Relaxed point defects in ScInNa2S4 (R-3m)

Each is one defect in a periodic cell, named by the atoms that it adds and removes. Nearby atoms may have rearranged, and its site needn't be the most stable one. Unless it was free, the lattice is the bulk crystal's, which may come from another functional.

One Na vacancy (In16Na31S64Sc16, charge -1), relaxed in r2SCAN:
127
Lattice="-15.163 0 0 -7.5815 -13.1316 0 -7.5815 4.3772 13.1998" pbc="T T T"
Sc -17.061 -9.85 0
Sc -13.265 -9.85 0
Sc -9.478 -9.839 -0.001
Sc -15.163 -6.562 0.001
Sc -11.358 -6.557 0.005
Sc -3.805 -6.558 0.005
Sc -13.261 -3.287 -0.001
Sc -1.903 -3.287 0
Sc -11.365 -0.003 -0.001
Sc -7.582 -0.015 0.005
Sc -3.798 -0.003 -0.001
S -18.957 -10.943 1.422
S -15.164 -10.934 1.426
S -11.371 -10.943 1.422
S -7.582 -10.943 1.418
S -17.052 -7.664 1.426
S -13.276 -7.664 1.426
S -9.477 -7.667 1.43
S -5.688 -7.668 1.431
S -15.164 -4.374 1.422
S -11.38 -4.372 1.431
S -7.582 -4.377 1.435
S -3.785 -4.372 1.431
S -13.27 -1.093 1.418
S -9.485 -1.09 1.431
S -5.68 -1.089 1.43
S -1.895 -1.093 1.418
Na -20.85 -12.036 3.267
Na -17.057 -12.033 3.265
Na -13.268 -12.034 3.266
Na -9.477 -12.035 3.266
Na -18.949 -8.753 3.264
Na -15.163 -8.753 3.274
Na -11.371 -8.753 3.265
Na -7.584 -8.749 3.264
Na -17.058 -5.474 3.265
Na -13.268 -5.472 3.266
Na -9.476 -5.471 3.262
Na -5.685 -5.472 3.263
Na -15.162 -2.185 3.266
Na -11.37 -2.189 3.264
Na -7.579 -2.186 3.261
Na -3.796 -2.189 3.264
S -24.634 -9.835 5.11
S -20.851 -9.834 5.109
S -17.056 -9.847 5.137
S -13.264 -9.847 5.137
S -22.743 -6.557 5.127
S -18.953 -6.563 5.125
S -15.161 -6.563 5.137
S -11.369 -6.563 5.125
S -20.853 -3.284 5.127
S -17.069 -3.283 5.109
S -13.254 -3.283 5.109
S -9.469 -3.284 5.126
S -18.96 -0.007 5.109
S -15.161 0.003 5.104
S -11.361 -0.006 5.109
S -7.579 0.002 5.124
In -24.64 -7.666 6.599
In -20.849 -7.666 6.598
In -17.066 -7.656 6.614
In -13.26 -7.655 6.613
In -18.949 -4.374 6.598
In -15.163 -4.357 6.599
In -11.378 -4.373 6.598
In -7.582 -4.377 6.602
In -20.843 -1.091 6.598
In -17.048 -1.088 6.605
In -13.278 -1.088 6.605
In -9.482 -1.091 6.598
In -18.937 2.179 6.599
In -15.163 2.177 6.605
In -11.39 2.179 6.6
In -7.581 2.181 6.613
S -15.165 -2.211 8.024
S -17.078 1.102 8.025
S -13.252 1.102 8.025
S -18.963 -8.753 8.082
S -15.165 -8.756 8.083
S -11.368 -8.752 8.082
S -22.746 -8.75 8.075
S -20.852 -5.473 8.075
S -17.067 -5.468 8.082
S -13.262 -5.469 8.083
S -9.479 -5.473 8.074
S -18.961 -2.193 8.074
S -11.369 -2.193 8.074
S -7.583 -2.19 8.074
S -9.479 1.085 8.082
S -5.688 1.085 8.082
Na -26.532 -6.567 9.934
Na -22.747 -6.574 9.935
Na -18.953 -6.566 9.934
Na -15.165 -6.559 9.935
Na -24.648 -3.278 9.931
Na -20.844 -3.279 9.934
Na -17.02 -3.214 9.936
Na -13.304 -3.214 9.936
Na -22.743 -0.002 9.934
Na -18.88 -0.001 9.936
Na -11.45 -0.002 9.936
Na -17.02 3.212 9.933
Na -13.308 3.213 9.937
Na -20.842 3.278 9.936
Na -9.483 3.28 9.934
S -28.43 -7.66 11.778
S -24.641 -7.663 11.775
S -20.847 -7.662 11.774
S -17.058 -7.66 11.778
S -26.538 -4.378 11.774
S -22.745 -4.377 11.773
S -18.951 -4.377 11.774
S -15.163 -4.379 11.778
S -24.64 -1.091 11.774
S -20.848 -1.091 11.775
S -17.071 -1.101 11.815
S -13.254 -1.101 11.816
S -22.744 2.189 11.778
S -18.955 2.19 11.779
S -15.163 2.204 11.816
S -11.37 2.19 11.779
Sc -15.163 -8.754 13.197
Sc -13.267 -5.463 13.198
Sc -15.163 -2.165 13.181
Sc -17.039 1.083 13.181
Sc -13.287 1.084 13.182

Na in place of one In atom (In15Na33S64Sc16, charge -2), relaxed in r2SCAN:
128
Lattice="-15.163 0 0 -7.5815 -13.1316 0 -7.5815 4.3772 13.1998" pbc="T T T"
Sc -20.844 -9.843 -0.001
Sc -9.478 -9.843 -0.001
Sc -11.371 -6.566 -0.001
Sc -7.58 -6.568 0.008
Sc -3.789 -6.566 -0.001
Sc -17.06 -3.289 -0.001
Sc -13.262 -3.289 -0.001
Sc -9.477 -3.282 0.009
Sc -5.683 -3.282 0.008
Sc -15.161 0 0
Sc -11.363 -0.001 -0.001
Sc -7.579 0 -0.001
Sc -3.796 0 -0.001
S -18.952 -10.943 1.421
S -15.161 -10.94 1.417
S -11.37 -10.943 1.422
S -7.579 -10.944 1.42
S -17.054 -7.661 1.418
S -13.269 -7.662 1.418
S -9.478 -7.66 1.42
S -5.683 -7.66 1.42
S -15.161 -4.377 1.421
S -11.372 -4.378 1.421
S -7.58 -4.377 1.42
S -3.789 -4.378 1.42
S -13.268 -1.094 1.42
S -9.474 -1.092 1.421
S -5.686 -1.092 1.42
S -1.893 -1.094 1.421
Na -20.84 -12.035 3.298
Na -9.476 -12.035 3.3
Na -22.748 -8.783 3.293
Na -18.962 -8.751 3.291
Na -15.16 -8.755 3.281
Na -11.365 -8.751 3.294
Na -17.064 -5.464 3.291
Na -13.264 -5.466 3.294
Na -18.929 -2.17 3.294
Na -15.16 -2.194 3.298
Na -11.4 -2.172 3.293
Na -9.478 1.09 3.294
Na -5.681 1.09 3.294
Na -5.72 -5.451 3.351
Na -9.438 -5.449 3.353
Na -7.578 -2.232 3.353
S -24.65 -9.858 5.143
S -20.834 -9.858 5.143
S -17.046 -9.842 5.109
S -13.273 -9.842 5.111
S -22.741 -6.694 5.054
S -18.935 -6.572 5.1
S -15.16 -6.575 5.109
S -11.384 -6.573 5.101
S -17.038 -3.287 5.142
S -13.281 -3.288 5.144
S -20.733 -3.218 5.055
S -9.587 -3.216 5.053
S -18.946 0.019 5.143
S -15.158 0.001 5.134
S -11.372 0.018 5.144
S -7.577 0.018 5.1
In -22.742 -10.931 6.606
In -17.067 -7.655 6.592
In -13.256 -7.654 6.594
In -20.885 -7.595 6.598
In -9.437 -7.595 6.598
In -19.027 -4.378 6.6
In -15.161 -4.378 6.6
In -11.295 -4.377 6.599
Na -7.581 -4.377 6.599
In -20.885 -1.16 6.6
In -9.437 -1.159 6.6
In -17.066 -1.101 6.606
In -13.255 -1.1 6.607
In -18.952 2.188 6.6
In -11.371 2.188 6.599
In -7.58 2.177 6.593
S -22.746 -8.772 8.098
S -18.951 -8.773 8.055
S -15.164 -8.756 8.065
S -11.376 -8.774 8.056
S -20.735 -5.539 8.145
S -17.042 -5.467 8.056
S -13.284 -5.468 8.057
S -9.589 -5.537 8.143
S -18.939 -2.182 8.098
S -15.162 -2.179 8.089
S -11.387 -2.183 8.099
S -7.581 -2.06 8.145
S -17.049 1.087 8.089
S -13.277 1.087 8.09
S -9.488 1.103 8.056
S -5.673 1.103 8.056
Na -22.743 -6.523 9.844
Na -24.602 -3.304 9.847
Na -20.884 -3.306 9.844
Na -24.641 -9.844 9.905
Na -20.846 -9.844 9.905
Na -18.923 -6.583 9.905
Na -15.16 -6.561 9.9
Na -11.393 -6.586 9.905
Na -17.06 -3.288 9.905
Na -13.258 -3.29 9.908
Na -18.958 -0.003 9.905
Na -15.163 0 9.919
Na -11.361 -0.004 9.907
Na -7.574 0.028 9.906
Na -20.847 3.281 9.899
Na -9.48 3.279 9.9
S -28.43 -7.661 11.778
S -24.636 -7.662 11.778
S -20.848 -7.662 11.777
S -17.054 -7.661 11.779
S -26.534 -4.377 11.778
S -22.742 -4.378 11.778
S -18.95 -4.377 11.777
S -15.161 -4.377 11.777
S -24.639 -1.095 11.778
S -20.844 -1.095 11.778
S -17.054 -1.093 11.781
S -13.269 -1.093 11.78
S -22.743 2.19 11.778
S -18.952 2.188 11.776
S -15.161 2.185 11.781
S -11.37 2.188 11.777
Sc -24.639 -5.473 13.191
Sc -20.845 -5.473 13.19
Sc -22.742 -2.187 13.19
